Relaxed structures: P-62m Pd2Ge(10-10) on F-43m GaAs(110)

5 cells of Pd2Ge(10-10) on 5 of GaAs(110), with [1-21-6] along [1-11]; the film is strained by +1.7% and −4.5% in the plane and +2.2% along its normal. The learned potential PET-MAD placed the film on the substrate, for up to three pairs of terminations. DFT then relaxed up to 6 Å on each side of the interface, with the rest of the substrate held and the rest of the film rigid, and the same atoms of each slab alone.

The strained slab of P-62m Pd2Ge(10-10) alone (30 Ge and 60 Pd atoms), relaxed in r2SCAN+rVV10:
90
Lattice="-7.9899 5.6497 0 -3.9949 -11.2994 0 0 0 24" pbc="T T F"
Ge -3.759 -9.526 6.885
Ge -4.559 -6.134 6.885
Ge -5.362 -2.744 6.885
Ge -6.154 0.646 6.884
Ge -6.954 4.033 6.887
Pd -5.865 -8.177 6.954
Pd -6.665 -4.788 6.954
Pd -7.466 -1.392 6.955
Pd -1.07 -0.27 6.956
Pd -8.261 1.991 6.956
Pd -8.499 -6.86 7.27
Pd -2.111 -5.727 7.269
Pd -9.299 -3.467 7.271
Pd -2.91 -2.339 7.266
Pd -3.704 1.048 7.269
Pd -3.468 -7.722 8.526
Pd -10.658 -5.46 8.526
Pd -4.269 -4.33 8.526
Pd -5.066 -0.942 8.527
Pd -5.862 2.446 8.527
Ge -7.428 -8.438 8.902
Ge -8.229 -5.047 8.902
Ge -1.839 -3.914 8.901
Ge -9.03 -1.653 8.903
Ge -2.635 -0.531 8.902
Pd -5.124 -9.797 9.263
Pd -5.922 -6.406 9.265
Pd -6.725 -3.015 9.263
Pd -7.518 0.374 9.266
Pd -8.314 3.762 9.267
Pd -9.232 -6.974 10.551
Pd -2.841 -5.844 10.55
Pd -10.03 -3.584 10.551
Pd -3.64 -2.454 10.552
Pd -4.437 0.935 10.552
Ge -4.294 -7.922 10.879
Ge -11.484 -5.66 10.88
Ge -5.093 -4.531 10.88
Ge -5.893 -1.142 10.88
Ge -6.691 2.248 10.88
Pd -6.684 -8.277 11.246
Pd -7.483 -4.888 11.246
Pd -8.283 -1.498 11.247
Pd -1.889 -0.368 11.246
Pd -9.082 1.892 11.246
Pd -4.577 -9.715 12.816
Ge -7.895 -6.733 12.83
Pd -5.376 -6.325 12.816
Ge -8.694 -3.343 12.83
Pd -6.175 -2.935 12.816
Ge -2.302 -2.213 12.83
Ge -9.492 0.047 12.83
Pd -6.974 0.455 12.816
Ge -3.101 1.177 12.83
Pd -7.773 3.845 12.816
Pd -2.809 -7.633 12.866
Pd -10 -5.373 12.866
Pd -3.608 -4.243 12.866
Pd -4.407 -0.853 12.866
Pd -5.206 2.537 12.866
Pd -6.67 -8.271 14.384
Pd -7.47 -4.882 14.384
Pd -8.268 -1.492 14.384
Pd -1.877 -0.362 14.384
Pd -9.068 1.898 14.384
Ge -4.284 -7.946 14.837
Ge -11.475 -5.687 14.837
Ge -5.083 -4.557 14.837
Ge -5.882 -1.167 14.837
Ge -6.681 2.223 14.837
Pd -9.169 -6.977 15.143
Pd -2.777 -5.848 15.143
Pd -9.968 -3.588 15.143
Pd -3.576 -2.458 15.143
Pd -4.375 0.932 15.143
Pd -5.327 -9.8 16.381
Pd -6.126 -6.41 16.381
Pd -6.925 -3.021 16.381
Pd -7.724 0.369 16.381
Pd -8.523 3.759 16.381
Ge -7.523 -8.5 16.738
Ge -8.322 -5.11 16.738
Ge -1.93 -3.981 16.738
Ge -9.121 -1.721 16.738
Ge -2.729 -0.591 16.738
Pd -3.529 -7.732 17.096
Pd -10.72 -5.472 17.096
Pd -4.328 -4.342 17.096
Pd -5.127 -0.952 17.096
Pd -5.926 2.437 17.096
